Relaxed point defects in AlInAs2 (I-42d)

Each is one defect in a periodic cell, named by the atoms that it adds and removes. Nearby atoms may have rearranged, and its site needn't be the most stable one. Unless it was free, the lattice is the bulk crystal's, which may come from another functional.

One As vacancy (Al12As23In12, charge +3), relaxed in r2SCAN+rVV10:
47
Lattice="2.9356 -8.8069 -5.8446 2.9356 8.8069 -5.8446 8.8069 -2.9356 5.8446" pbc="T T T"
Al 5.885 -2.942 -8.825
In 9.116 -0.264 -8.486
Al 5.6 3.244 -8.455
As 4.374 -4.23 -7.352
As 7.29 -1.628 -7.293
As 4.375 1.569 -7.29
In 6.173 -5.598 -6.118
Al 2.969 -2.889 -5.864
Al 8.814 -2.928 -5.84
In 5.887 0.023 -5.803
In 11.717 -0.023 -5.8
Al 8.784 2.917 -5.81
In 5.843 5.841 -5.792
As 13.349 -4.375 -4.358
As 4.245 -1.44 -4.39
As 10.086 -1.446 -4.373
As 7.492 1.464 -4.36
As 4.244 4.361 -4.376
As 7.506 -4.356 -4.315
Al 2.907 0.021 -2.97
Al 8.849 -5.878 -2.939
In 5.852 -2.858 -2.924
In 11.681 -2.917 -2.944
Al 8.799 0.012 -2.895
In 5.892 2.931 -2.917
Al 8.805 5.822 -2.948
As 10.233 -10.376 -1.513
As 10.279 -4.56 -1.468
As 1.517 -1.366 -1.502
As 7.346 -1.312 -1.452
As 4.399 1.263 -1.465
As 10.29 1.32 -1.464
As 7.334 4.562 -1.452
As 7.366 -7.136 -1.443
As 4.454 -4.521 -1.446
Al 11.447 5.54 -0.352
In 8.795 -2.955 -0.021
Al 5.915 0.014 -0.004
Al 11.715 -0.011 -0.001
In 8.804 2.924 -0.015
As 10.474 -7.362 1.39
As 7.2 -4.421 1.444
As 4.593 -1.498 1.403
As 10.404 -1.485 1.43
As 7.198 1.473 1.458
In 8.801 -5.912 2.871
In 8.825 -0.014 2.865

One As vacancy (Al12As23In12, charge -3), relaxed in r2SCAN+rVV10:
47
Lattice="2.9356 -8.8069 -5.8446 2.9356 8.8069 -5.8446 8.8069 -2.9356 5.8446" pbc="T T T"
Al 6.071 2.258 -9.135
Al 5.88 -2.906 -8.75
As 7.411 -1.569 -7.357
As 4.487 -4.289 -7.278
As 4.434 1.592 -7.31
Al 2.955 -3.021 -5.851
Al 2.975 2.93 -5.859
Al 8.767 -2.959 -5.849
In 5.868 -0.066 -5.841
In 5.523 -6.335 -5.636
Al 2.991 -8.252 -5.524
As 7.42 -4.517 -4.499
As 13.445 -4.315 -4.406
As 4.236 -1.519 -4.357
As 10.143 -1.509 -4.379
As 7.521 1.461 -4.406
As 4.275 4.439 -4.413
In 5.498 -8.286 -3.045
Al 8.776 -5.862 -2.956
In 5.876 -3.066 -2.94
In 11.763 -2.989 -2.877
Al 2.953 -0.007 -2.893
Al 8.825 -0.015 -2.939
In 5.886 2.942 -2.945
As 4.326 -4.731 -1.593
As 10.266 -10.388 -1.497
As 7.331 -1.352 -1.486
As 4.427 1.346 -1.485
As 10.307 1.326 -1.478
As 7.357 4.581 -1.478
As 7.364 -7.18 -1.442
As 10.268 -4.606 -1.441
As 1.413 -1.122 -1.317
In 2.982 -2.915 -0.103
In 8.839 -8.775 0.013
Al 5.893 -5.834 -0.035
In 8.82 -2.938 0.006
Al 5.844 -0.014 -0.031
In 8.871 2.993 0.006
As 7.197 1.488 1.414
As 10.563 -7.47 1.529
As 7.176 -4.371 1.492
As 10.445 -1.455 1.459
As 4.408 -1.324 1.487
Al 5.808 -2.825 2.884
In 8.817 0.064 2.925
In 8.925 -5.816 2.975

One As vacancy (Al12As23In12, charge +1), relaxed in r2SCAN+rVV10:
47
Lattice="2.9356 -8.8069 -5.8446 2.9356 8.8069 -5.8446 8.8069 -2.9356 5.8446" pbc="T T T"
Al 5.921 -3.003 -8.676
Al 5.693 3.187 -8.559
As 7.401 -1.46 -7.469
As 4.409 1.596 -7.3
As 4.506 -4.4 -7.149
Al 3.006 -2.951 -5.871
Al 8.768 -2.89 -5.946
In 11.647 -0.028 -5.898
In 5.924 -0.019 -5.848
Al 2.941 2.944 -5.842
Al 8.81 2.924 -5.838
In 5.9 5.881 -5.765
In 5.76 -6.213 -5.501
As 7.476 -4.423 -4.453
As 4.28 -1.466 -4.394
As 10.076 -1.478 -4.399
As 7.482 1.484 -4.361
As 4.265 4.387 -4.366
As 13.373 -4.453 -4.314
In 5.737 -8.446 -3.261
In 5.935 -2.918 -2.965
In 11.722 -2.909 -2.957
Al 8.828 -5.822 -2.938
Al 2.988 0.024 -2.938
Al 8.806 0.013 -2.922
In 5.851 2.923 -2.871
As 10.281 -10.394 -1.482
As 7.31 -7.15 -1.521
As 10.333 -4.563 -1.469
As 1.536 -1.374 -1.51
As 7.384 -1.335 -1.462
As 10.289 1.32 -1.464
As 7.348 4.564 -1.463
As 4.451 -4.499 -1.449
As 4.397 1.297 -1.399
Al 11.533 5.559 -0.248
In 8.857 -2.949 -0.005
Al 5.911 -0.034 -0.018
In 8.79 2.922 -0.001
As 10.427 -7.379 1.365
As 7.186 -4.373 1.442
As 10.451 -1.467 1.461
As 4.536 -1.391 1.489
As 7.2 1.459 1.481
In 8.792 -5.896 2.876
Al 5.852 -2.918 2.918
In 8.875 0.039 2.928

One As vacancy (Al12As23In12, charge -1), relaxed in r2SCAN+rVV10:
47
Lattice="2.9356 -8.8069 -5.8446 2.9356 8.8069 -5.8446 8.8069 -2.9356 5.8446" pbc="T T T"
Al 5.912 -2.872 -8.772
Al 6.15 2.698 -8.601
As 4.434 -4.264 -7.368
As 7.386 -1.578 -7.312
As 4.434 1.591 -7.243
In 5.317 -6.405 -5.916
Al 8.691 -3.044 -5.825
In 5.873 -0.078 -5.791
In 11.722 -0.079 -5.806
Al 2.967 2.955 -5.83
As 7.254 -4.654 -4.524
As 13.585 -4.186 -4.444
As 4.23 -1.564 -4.406
As 7.512 1.455 -4.367
As 4.283 4.439 -4.379
As 10.069 -1.568 -4.342
Al 8.749 -5.878 -2.977
In 5.892 -3.029 -2.964
Al 2.983 -0.03 -2.991
In 5.392 -8.261 -2.868
In 11.8 -2.96 -2.904
Al 8.795 -0.027 -2.894
In 5.882 2.937 -2.909
As 10.276 -10.357 -1.548
As 10.273 -4.602 -1.488
As 7.303 -1.357 -1.461
As 1.528 -1.343 -1.531
As 4.391 1.303 -1.511
As 10.306 1.315 -1.464
As 7.342 4.596 -1.467
As 7.38 -7.183 -1.398
As 4.448 -4.52 -1.347
Al 0.261 0.275 -0.183
Al 11.737 -5.985 -0.046
In 8.827 -2.948 -0.015
Al 5.832 0.015 -0.02
In 8.948 3.083 -0.028
Al 5.948 -5.846 0.064
In 2.988 -2.838 0.071
As 7.216 1.573 1.343
As 10.436 -1.459 1.442
As 10.606 -7.577 1.498
As 7.218 -4.36 1.535
As 4.384 -1.196 1.585
In 8.778 0.095 2.823
In 8.909 -5.964 2.888
Al 5.788 -2.816 2.899

One As vacancy (Al12As23In12, charge +2, atomic moments summing to 0.4 μB), relaxed in r2SCAN+rVV10:
47
Lattice="2.9356 -8.8069 -5.8446 2.9356 8.8069 -5.8446 8.8069 -2.9356 5.8446" pbc="T T T"
Al 5.906 -2.974 -8.743
Al 5.664 3.193 -8.524
As 7.35 -1.541 -7.382
As 4.433 -4.311 -7.261
As 4.397 1.578 -7.293
Al 2.978 -2.931 -5.866
Al 8.797 -2.9 -5.908
In 11.673 -0.036 -5.862
In 5.977 -5.893 -5.825
In 5.903 -0.009 -5.823
Al 8.798 2.927 -5.815
In 5.875 5.856 -5.786
As 7.506 -4.363 -4.372
As 4.259 -1.464 -4.393
As 10.081 -1.467 -4.385
As 7.481 1.473 -4.358
As 4.253 4.378 -4.372
As 13.361 -4.42 -4.329
In 5.913 -8.715 -2.996
Al 2.937 0.01 -2.962
In 11.729 2.901 -2.967
Al 8.842 -5.84 -2.934
In 5.888 -2.886 -2.931
In 11.705 -2.914 -2.945
Al 8.804 0.015 -2.912
In 5.865 2.936 -2.892
Al 8.791 5.859 -2.923
As 10.265 -10.391 -1.49
As 7.345 -7.127 -1.473
As 10.308 -4.56 -1.462
As 1.523 -1.373 -1.504
As 7.371 -1.321 -1.457
As 4.41 1.257 -1.451
As 10.29 1.317 -1.462
As 7.342 4.556 -1.451
As 4.452 -4.515 -1.445
Al 11.505 5.556 -0.278
In 8.824 -2.953 -0.01
Al 5.918 -0.018 -0.009
Al 11.739 -0.001 -0.002
In 8.803 2.921 -0.005
As 10.439 -7.378 1.379
As 4.57 -1.452 1.443
As 10.427 -1.474 1.443
As 7.189 -4.39 1.453
As 7.192 1.469 1.469
In 8.842 0.011 2.892

One As vacancy (Al12As23In12, charge -2, atomic moments summing to 0.4 μB), relaxed in r2SCAN+rVV10:
47
Lattice="2.9356 -8.8069 -5.8446 2.9356 8.8069 -5.8446 8.8069 -2.9356 5.8446" pbc="T T T"
Al 5.891 -2.896 -8.751
Al 6.129 2.576 -8.729
As 7.404 -1.546 -7.361
As 4.472 -4.306 -7.31
As 4.413 1.596 -7.248
Al 3.131 -8.473 -5.855
Al 2.959 -3.048 -5.875
Al 8.736 -2.976 -5.846
In 5.878 -0.071 -5.816
In 11.747 -0.035 -5.836
Al 2.951 2.952 -5.827
In 5.413 -6.414 -5.74
As 7.351 -4.565 -4.528
As 13.515 -4.262 -4.429
As 4.241 -1.548 -4.39
As 10.109 -1.528 -4.359
As 7.519 1.46 -4.385
As 4.275 4.44 -4.389
In 5.395 -8.199 -2.98
Al 8.764 -5.857 -2.975
In 5.903 -3.037 -2.961
Al 2.977 -0.027 -2.956
In 11.792 -2.969 -2.9
Al 8.807 -0.02 -2.91
In 5.88 2.935 -2.924
As 10.262 -10.388 -1.536
As 10.286 -4.61 -1.468
As 7.32 -1.356 -1.466
As 1.471 -1.274 -1.474
As 4.406 1.316 -1.505
As 10.298 1.322 -1.467
As 7.344 4.59 -1.474
As 7.37 -7.176 -1.433
As 4.405 -4.582 -1.429
Al 5.934 -5.842 0.023
In 8.83 -2.952 -0.009
In 2.975 -2.865 0.005
Al 5.828 -0.003 -0.025
In 8.896 3.037 -0.004
As 7.197 1.522 1.382
As 10.599 -7.55 1.5
As 7.201 -4.367 1.513
As 10.434 -1.462 1.454
As 4.372 -1.238 1.544
In 8.913 -5.926 2.908
Al 5.78 -2.821 2.879
In 8.792 0.075 2.878

One As vacancy (Al12As23In12, charge -4, atomic moments summing to 0.4 μB), relaxed in r2SCAN+rVV10:
47
Lattice="2.9356 -8.8069 -5.8446 2.9356 8.8069 -5.8446 8.8069 -2.9356 5.8446" pbc="T T T"
Al 5.863 -2.909 -8.746
As 4.47 1.634 -7.355
As 4.462 -4.268 -7.277
As 7.402 -1.603 -7.337
In 5.873 -0.043 -5.869
Al 2.987 2.918 -5.866
Al 8.784 -2.961 -5.836
In 5.418 -6.257 -5.517
Al 3.135 -8.29 -5.42
As 7.44 -4.503 -4.485
As 13.445 -4.316 -4.407
As 4.244 -1.49 -4.362
As 10.158 -1.484 -4.394
As 7.508 1.472 -4.399
As 4.271 4.436 -4.406
Al 3.181 -6.412 -3.39
In 5.411 -8.424 -3.218
Al 8.751 -5.879 -2.938
In 5.884 -3.049 -2.944
In 11.775 -2.964 -2.888
Al 2.951 -0.007 -2.866
Al 8.833 -0.004 -2.945
In 5.857 2.929 -2.908
As 4.331 -4.718 -1.606
As 7.289 -7.25 -1.517
As 10.255 -4.579 -1.455
As 7.331 -1.327 -1.49
As 10.309 1.326 -1.473
As 7.369 4.571 -1.472
As 10.33 -10.451 -1.432
As 4.366 1.377 -1.413
As 1.416 -1.151 -1.311
Al 5.891 -5.861 -0.07
In 3.011 -2.925 -0.095
In 8.849 -8.761 -0.042
Al 11.745 -5.917 -0.013
In 8.807 -2.929 0.011
Al 5.828 -0.014 -0.019
In 8.866 2.978 0.032
As 7.189 1.471 1.436
As 10.514 -7.407 1.501
As 7.175 -4.408 1.469
As 10.446 -1.456 1.465
As 4.478 -1.39 1.499
Al 5.87 -2.853 2.899
In 8.927 -5.809 2.961
In 8.804 0.037 2.958

One Al vacancy (Al11As24In12, charge -3), loosely relaxed in r2SCAN+rVV10:
47
Lattice="2.9356 -8.8069 -5.8446 2.9356 8.8069 -5.8446 8.8069 -2.9356 5.8446" pbc="T T T"
Al 5.785 -2.901 -8.823
As 4.404 -4.286 -7.316
As 7.345 -1.636 -7.336
As 4.408 1.622 -7.326
Al 8.816 -2.932 -5.857
In 5.883 -0.009 -5.871
In 5.774 -5.951 -5.754
Al 2.94 2.928 -5.847
As 4.063 -7.509 -4.539
As 13.545 -4.256 -4.521
As 7.488 -4.42 -4.404
As 4.257 -1.477 -4.395
As 10.144 -1.479 -4.373
As 7.492 1.47 -4.376
As 4.255 4.422 -4.393
In 5.789 -8.719 -3.003
Al 3.014 -5.935 -2.996
In 11.831 -3.027 -2.987
Al 8.801 -5.879 -2.918
In 5.878 -2.951 -2.923
Al 2.885 -0.087 -2.876
Al 8.836 0.004 -2.92
In 5.861 2.96 -2.903
As 7.33 -7.195 -1.455
As 4.399 -4.567 -1.457
As 10.279 -4.553 -1.459
As 7.343 -1.307 -1.456
As 4.381 1.32 -1.467
As 10.289 1.339 -1.457
As 7.373 4.555 -1.447
As 10.401 -10.598 -1.319
As 1.335 -1.153 -1.326
In 8.864 -8.887 -0.092
In 2.878 -2.86 -0.099
Al 5.89 -5.855 0.012
Al 11.743 -5.914 -0.009
In 8.814 -2.937 0.028
Al 5.846 0.014 0.003
In 8.901 2.998 0.108
As 10.416 -7.363 1.458
As 7.185 -4.395 1.501
As 4.528 -1.463 1.453
As 10.436 -1.466 1.485
As 7.195 1.471 1.461
In 8.915 -5.805 2.984
Al 5.906 -2.837 2.967
In 8.71 -0.083 2.998

One Al vacancy (Al11As24In12, charge -2, atomic moments summing to 0.6 μB), loosely relaxed in r2SCAN+rVV10:
47
Lattice="2.9356 -8.8069 -5.8446 2.9356 8.8069 -5.8446 8.8069 -2.9356 5.8446" pbc="T T T"
Al 5.785 -2.88 -8.822
As 4.415 -4.271 -7.312
As 7.339 -1.631 -7.332
As 4.41 1.614 -7.326
Al 8.81 -2.934 -5.853
In 11.805 -0.087 -5.865
In 5.873 -0.01 -5.86
Al 2.948 2.937 -5.865
In 5.785 -5.946 -5.751
Al 8.813 2.938 -5.831
As 4.063 -7.505 -4.55
As 13.544 -4.232 -4.548
As 7.492 -4.425 -4.398
As 4.254 -1.485 -4.384
As 10.139 -1.494 -4.362
As 7.486 1.465 -4.377
As 4.244 4.425 -4.389
In 5.78 -8.716 -2.985
Al 3.013 -5.944 -2.977
In 11.831 -3.037 -2.978
Al 8.804 -5.883 -2.905
In 5.885 -2.95 -2.92
Al 2.9 -0.046 -2.898
Al 8.833 0.008 -2.918
In 5.862 2.955 -2.906
As 4.393 -4.553 -1.456
As 10.282 -4.558 -1.455
As 7.347 -1.308 -1.459
As 4.385 1.329 -1.461
As 10.279 1.342 -1.456
As 10.396 -10.582 -1.381
As 7.342 -7.217 -1.447
As 1.336 -1.155 -1.38
As 7.358 4.542 -1.441
Al 11.743 -5.91 -0.006
In 2.87 -2.857 -0.045
In 8.819 -2.934 0.016
Al 5.858 0.011 0
In 8.895 2.993 0.118
As 10.432 -7.361 1.474
As 7.185 -4.404 1.471
As 10.444 -1.457 1.458
As 4.533 -1.444 1.469
As 7.193 1.466 1.471
In 8.87 -5.82 2.966
Al 5.889 -2.901 2.951
In 8.765 -0.062 2.976

One In vacancy (Al12As24In11, charge -3), loosely relaxed in r2SCAN+rVV10:
47
Lattice="2.9356 -8.8069 -5.8446 2.9356 8.8069 -5.8446 8.8069 -2.9356 5.8446" pbc="T T T"
Al 5.883 -0.006 -11.675
Al 5.97 -2.891 -8.683
In 8.71 -0.094 -8.659
Al 5.791 2.895 -8.691
As 4.404 -4.239 -7.291
As 7.167 -1.483 -7.082
As 4.578 1.505 -7.11
Al 8.758 -2.907 -5.921
Al 2.988 2.903 -5.924
In 5.876 -5.887 -5.835
Al 2.984 -2.873 -5.775
In 11.722 0.004 -5.829
Al 8.748 2.867 -5.801
In 5.874 5.837 -5.839
As 4.402 -1.297 -4.583
As 7.332 1.267 -4.634
As 4.247 -7.34 -4.352
As 7.49 -4.389 -4.382
As 10.127 -1.502 -4.373
As 4.239 4.389 -4.365
As 13.382 -4.404 -4.349
In 5.964 2.828 -3.051
In 5.773 -2.861 -3.015
Al 2.99 -0.079 -3.015
Al 8.743 0.073 -3.038
Al 8.8 -5.859 -2.919
In 11.738 2.931 -2.919
Al 8.802 5.86 -2.932
In 11.834 -2.832 -2.828
As 10.276 -10.43 -1.46
As 7.326 -7.189 -1.472
As 4.425 -4.552 -1.483
As 10.3 -4.555 -1.469
As 1.484 -1.31 -1.469
As 7.331 -1.305 -1.501
As 4.398 1.312 -1.494
As 10.249 1.302 -1.481
As 7.325 4.526 -1.491
In 8.802 -2.925 -0.033
Al 5.859 -0.005 -0.025
In 8.83 2.956 0.008
As 7.179 -4.41 1.441
As 10.429 -1.463 1.444
As 10.437 -7.339 1.463
As 4.539 -1.453 1.476
As 7.182 1.469 1.458
In 8.829 0.006 2.925

One In vacancy (Al12As24In11, charge -2, atomic moments summing to 0.5 μB), relaxed in r2SCAN+rVV10:
47
Lattice="2.9356 -8.8069 -5.8446 2.9356 8.8069 -5.8446 8.8069 -2.9356 5.8446" pbc="T T T"
Al 5.876 -0.003 -11.674
Al 5.966 -2.901 -8.683
In 8.735 -0.098 -8.67
Al 5.887 2.912 -8.721
As 4.403 -4.231 -7.289
As 4.454 1.582 -7.237
As 7.167 -1.468 -7.119
In 5.892 -5.88 -5.855
Al 8.743 -2.896 -5.911
Al 2.993 -2.879 -5.759
In 11.72 -0.002 -5.825
Al 2.958 2.918 -5.821
Al 8.764 2.868 -5.783
In 5.877 5.838 -5.836
As 4.386 -1.264 -4.602
As 7.33 1.283 -4.629
As 4.276 -7.352 -4.367
As 7.484 -4.376 -4.382
As 13.392 -4.426 -4.355
As 10.105 -1.492 -4.37
As 4.267 4.386 -4.34
In 5.779 -2.83 -3.034
Al 2.989 -0.095 -2.996
Al 8.736 0.075 -3.025
In 5.983 2.828 -3.026
Al 8.79 -5.867 -2.927
In 11.782 -2.926 -2.877
In 11.75 2.933 -2.911
Al 8.801 5.857 -2.928
As 10.268 -10.431 -1.455
As 7.326 -7.189 -1.467
As 10.28 -4.579 -1.453
As 4.457 -4.537 -1.474
As 1.48 -1.312 -1.452
As 7.337 -1.302 -1.509
As 4.403 1.307 -1.505
As 10.274 1.281 -1.484
As 7.323 4.536 -1.474
In 8.799 -2.923 -0.029
Al 5.86 -0.006 -0.032
In 8.827 2.943 0
As 10.437 -7.356 1.475
As 7.193 -4.41 1.45
As 4.553 -1.458 1.468
As 10.421 -1.48 1.474
As 7.18 1.466 1.453
In 8.816 0.01 2.935

One interstitial As atom (Al12As25In12, charge +1), loosely relaxed in r2SCAN+rVV10:
49
Lattice="2.9356 -8.8069 -5.8446 2.9356 8.8069 -5.8446 8.8069 -2.9356 5.8446" pbc="T T T"
Al 5.993 -2.962 -8.748
In 8.853 -0.029 -8.741
As 4.517 1.469 -7.373
As 4.44 -4.22 -7.329
As 7.369 -1.605 -7.265
Al 2.98 -2.939 -5.854
Al 3.103 2.784 -5.92
In 5.876 -5.833 -5.827
Al 8.773 -2.845 -5.759
In 5.932 -0.036 -5.794
Al 8.773 2.92 -5.752
In 5.902 5.782 -5.84
As 4.329 -7.363 -4.38
As 13.588 -4.379 -4.418
As 4.268 -1.464 -4.376
As 4.288 4.334 -4.416
As 7.486 -4.376 -4.337
As 10.169 -1.444 -4.306
As 7.502 1.456 -4.292
As 9.681 -7.558 -4.111
In 11.753 -3.047 -2.959
Al 3.008 -5.92 -2.929
In 5.869 -2.901 -2.881
Al 2.974 0.027 -2.948
In 5.85 2.916 -2.927
Al 8.623 -5.86 -2.757
Al 8.835 0.025 -2.836
As 10.596 1.27 -1.57
As 10.359 -10.394 -1.476
As 4.449 -4.595 -1.452
As 10.265 -4.598 -1.453
As 1.591 -1.321 -1.465
As 7.187 4.741 -1.547
As 7.348 -1.286 -1.399
As 4.388 1.336 -1.44
As 7.264 -7.235 -1.311
Al 0.133 0.042 -0.093
In 8.864 -8.833 0.026
In 8.826 -2.942 0.006
Al 5.722 -0.108 -0.001
In 7.735 2.981 0.144
As 10.049 2.167 0.64
As 10.53 -7.381 1.439
As 10.46 -1.472 1.419
As 7.235 -4.425 1.483
As 4.53 -1.586 1.503
In 8.994 -5.8 2.833
In 8.863 0.076 2.84
Al 5.989 -2.939 2.945

One interstitial As atom (Al12As25In12, charge +3), loosely relaxed in r2SCAN+rVV10:
49
Lattice="2.9356 -8.8069 -5.8446 2.9356 8.8069 -5.8446 8.8069 -2.9356 5.8446" pbc="T T T"
Al 5.993 -2.842 -8.647
As 4.381 -4.274 -7.351
As 4.542 1.517 -7.426
As 7.419 -1.52 -7.261
Al 3.118 2.804 -6.031
In 5.9 -5.882 -5.865
Al 8.786 -2.886 -5.795
In 5.926 0.017 -5.782
In 11.696 0.049 -5.814
As 4.277 -7.342 -4.423
As 13.391 -4.462 -4.404
As 7.475 -4.393 -4.397
As 4.257 -1.446 -4.407
As 7.571 1.501 -4.379
As 4.275 4.412 -4.443
As 10.142 -1.45 -4.349
In 5.919 -8.758 -2.959
Al 3 -5.856 -2.981
Al 8.82 -5.824 -2.93
In 11.731 -2.97 -2.936
In 5.853 -2.932 -2.926
Al 3.009 0.049 -2.932
Al 8.805 -0.014 -2.891
In 5.881 2.873 -2.942
As 7.202 4.699 -1.599
As 7.371 -7.163 -1.494
As 4.405 -4.557 -1.46
As 10.261 -4.51 -1.456
As 7.318 -1.301 -1.479
As 1.495 -1.248 -1.53
As 4.442 1.335 -1.454
As 10.342 1.352 -1.444
As 10.128 -10.552 -1.342
In 8.663 3.144 -0.202
In 2.983 -2.837 -0.1
Al 5.915 -5.845 -0.035
Al 11.716 -5.813 -0.023
In 8.776 -2.888 -0.031
Al 0.054 -0.027 -0.014
Al 5.914 0.025 -0.015
As 10.463 -7.345 1.428
As 4.576 -1.418 1.424
As 10.458 -1.387 1.433
As 10.375 1.415 1.409
As 7.265 1.527 1.434
As 7.219 -4.394 1.454
Al 5.858 -2.924 2.824
In 8.889 -5.821 2.872
In 8.597 -0.15 3.096

One interstitial As atom (Al12As25In12, charge -1), loosely relaxed in r2SCAN+rVV10:
49
Lattice="2.9356 -8.8069 -5.8446 2.9356 8.8069 -5.8446 8.8069 -2.9356 5.8446" pbc="T T T"
As 4.936 -0.581 -9.352
Al 5.845 -2.858 -8.81
Al 5.884 2.84 -8.814
As 4.409 -4.234 -7.362
As 7.435 -1.7 -7.31
As 4.364 1.728 -7.22
In 5.887 -0.045 -5.99
In 5.939 -5.848 -5.923
Al 2.943 -2.98 -5.86
Al 8.856 -3.006 -5.86
Al 8.823 2.883 -5.87
In 5.855 5.797 -5.883
Al 2.906 3.025 -5.788
Al 2.938 8.719 -5.833
As 4.353 -7.33 -4.487
As 4.302 -1.494 -4.465
As 7.521 1.367 -4.463
As 7.527 -4.428 -4.399
As 10.118 -1.507 -4.443
As 4.299 4.372 -4.307
In 5.883 -8.855 -2.971
In 5.863 -2.987 -2.955
Al 8.778 -0.108 -3.013
Al 3.018 -0.027 -3.002
In 5.926 2.825 -3.036
Al 8.776 -5.926 -2.933
In 11.764 2.898 -2.872
Al 8.804 5.814 -2.915
In 11.474 -2.814 -2.692
As 10.226 1.186 -1.563
As 7.346 -7.254 -1.472
As 4.412 -4.621 -1.494
As 7.33 -1.373 -1.481
As 1.566 -1.3 -1.534
As 4.453 1.286 -1.506
As 7.286 4.496 -1.524
As 10.281 -10.501 -1.445
As 10.175 -4.63 -1.387
In 8.563 2.734 -0.154
In 8.85 -8.844 0.002
Al 5.836 -0.08 -0.025
In 8.752 -2.964 0.061
As 10.848 3.531 0.574
As 4.555 -1.557 1.434
As 10.438 -1.487 1.445
As 10.448 -7.373 1.466
As 7.171 -4.475 1.496
As 7.124 1.349 1.498
In 8.825 -0.063 2.95

One interstitial As atom (Al12As25In12, charge -3), relaxed in r2SCAN+rVV10:
49
Lattice="2.9356 -8.8069 -5.8446 2.9356 8.8069 -5.8446 8.8069 -2.9356 5.8446" pbc="T T T"
Al 5.847 -2.893 -8.955
As 4.421 -4.233 -7.373
As 7.332 -1.656 -7.415
As 4.316 1.923 -7.189
In 5.795 0.032 -6.091
Al 8.75 -3.039 -5.976
In 5.833 -5.938 -5.917
In 11.791 -0.09 -5.871
Al 2.927 3.384 -5.777
In 5.826 5.77 -5.808
As 10.011 -1.528 -4.565
As 7.489 1.342 -4.563
As 4.224 -7.455 -4.46
As 4.295 -1.459 -4.517
As 7.464 -4.467 -4.443
As 4.591 4.2 -4.044
As 13.122 -3.853 -3.726
Al 8.716 -0.142 -3.135
Al 3.015 0.032 -3.063
In 5.906 -8.835 -2.979
Al 2.924 -5.939 -3
In 5.83 -2.979 -2.983
Al 8.806 -5.888 -2.943
Al 8.806 5.816 -2.884
In 6.198 2.696 -2.785
In 11.674 2.799 -2.815
In 11.362 -2.495 -2.581
As 1.6 -1.299 -1.607
As 9.99 1.146 -1.639
As 7.374 -7.229 -1.481
As 4.396 -4.612 -1.518
As 7.304 -1.382 -1.521
As 4.455 1.239 -1.458
As 10.343 -10.588 -1.404
As 10.152 -4.521 -1.391
As 7.447 4.475 -1.354
Al 11.726 -5.877 -0.071
Al 5.884 -5.898 -0.043
Al 5.915 -0.045 0.002
In 8.744 -2.894 0.113
Al 11.662 5.49 0.123
As 11.474 2.94 0.3
In 8.898 3.272 0.47
As 10.43 -7.355 1.419
As 10.501 -1.352 1.387
As 7.161 -4.457 1.499
As 4.609 -1.53 1.451
As 7.236 1.446 1.496
In 8.825 -0.092 2.973

One interstitial As atom (Al12As25In12, charge +2, atomic moments summing to 0.5 μB), loosely relaxed in r2SCAN+rVV10:
49
Lattice="2.9356 -8.8069 -5.8446 2.9356 8.8069 -5.8446 8.8069 -2.9356 5.8446" pbc="T T T"
Al 5.971 -2.965 -8.7
As 4.517 1.485 -7.38
As 4.421 -4.255 -7.304
As 7.345 -1.567 -7.281
Al 3.114 2.777 -5.912
In 5.877 -5.881 -5.831
Al 2.968 -2.951 -5.832
Al 8.738 -2.84 -5.787
In 5.906 -0.023 -5.773
In 11.766 -0.005 -5.813
Al 8.801 2.924 -5.805
As 4.276 -7.382 -4.393
As 7.496 -4.408 -4.37
As 13.443 -4.429 -4.416
As 4.27 -1.486 -4.367
As 4.311 4.375 -4.419
As 10.136 -1.438 -4.327
As 7.519 1.469 -4.325
In 5.9 -8.821 -2.927
Al 2.992 -5.904 -2.946
In 11.673 -2.99 -2.881
In 5.883 -2.94 -2.902
Al 2.977 0.005 -2.944
Al 8.784 -0.004 -2.853
In 5.863 2.89 -2.921
Al 8.687 -5.865 -2.809
As 7.175 4.772 -1.595
As 4.438 -4.596 -1.464
As 1.56 -1.315 -1.464
As 4.4 1.323 -1.455
As 10.506 1.271 -1.527
As 10.289 -10.435 -1.438
As 7.293 -7.236 -1.383
As 10.259 -4.611 -1.424
As 7.347 -1.328 -1.416
Al 0.076 -0.005 -0.079
In 2.997 -2.97 -0.022
In 8.828 -2.946 0.018
Al 5.804 -0.053 -0.031
In 7.993 3.234 0.195
As 10.196 1.938 0.815
As 10.469 -1.476 1.432
As 10.48 -7.372 1.459
As 7.219 -4.425 1.474
As 4.562 -1.502 1.469
As 6.958 1.338 1.637
In 8.941 -5.799 2.87
Al 5.961 -2.91 2.886
In 8.852 -0.038 2.953

One interstitial As atom (Al12As25In12, charge -2, atomic moments summing to 0.5 μB), loosely relaxed in r2SCAN+rVV10:
49
Lattice="2.9356 -8.8069 -5.8446 2.9356 8.8069 -5.8446 8.8069 -2.9356 5.8446" pbc="T T T"
Al 5.881 -2.927 -8.878
Al 5.843 2.863 -8.832
As 7.346 -1.648 -7.392
As 4.419 -4.242 -7.349
As 4.277 1.836 -7.241
In 5.79 0.016 -6.072
In 5.853 -5.926 -5.902
Al 8.749 -3.022 -5.944
In 5.878 5.798 -5.834
Al 2.9 8.516 -5.743
As 10.02 -1.499 -4.555
As 7.502 1.329 -4.557
As 4.298 -1.469 -4.497
As 4.243 -7.426 -4.444
As 7.472 -4.457 -4.425
As 4.566 4.221 -4.129
As 13.191 -3.895 -3.774
Al 8.734 -0.126 -3.098
Al 3.025 0.024 -3.051
In 5.902 -8.838 -2.977
In 5.838 -2.979 -2.969
Al 8.793 -5.896 -2.933
Al 8.808 5.832 -2.89
In 6.167 2.708 -2.842
In 11.693 2.849 -2.842
In 11.327 -2.615 -2.647
As 1.598 -1.297 -1.588
As 10.021 1.212 -1.602
As 7.366 -7.237 -1.48
As 4.397 -4.623 -1.516
As 7.313 -1.374 -1.509
As 4.455 1.263 -1.467
As 10.337 -10.567 -1.41
As 10.139 -4.559 -1.367
As 7.403 4.502 -1.396
In 8.862 -8.879 -0.028
Al 5.884 -5.906 -0.042
Al 11.732 -5.884 -0.045
Al 5.912 -0.027 -0.007
In 8.74 -2.9 0.111
Al 11.707 0.366 0.067
In 8.85 3.167 0.316
As 11.446 3.032 0.4
As 10.423 -7.354 1.436
As 4.611 -1.511 1.448
As 10.485 -1.378 1.408
As 7.15 -4.451 1.496
As 7.225 1.443 1.505
In 8.828 -0.08 2.975
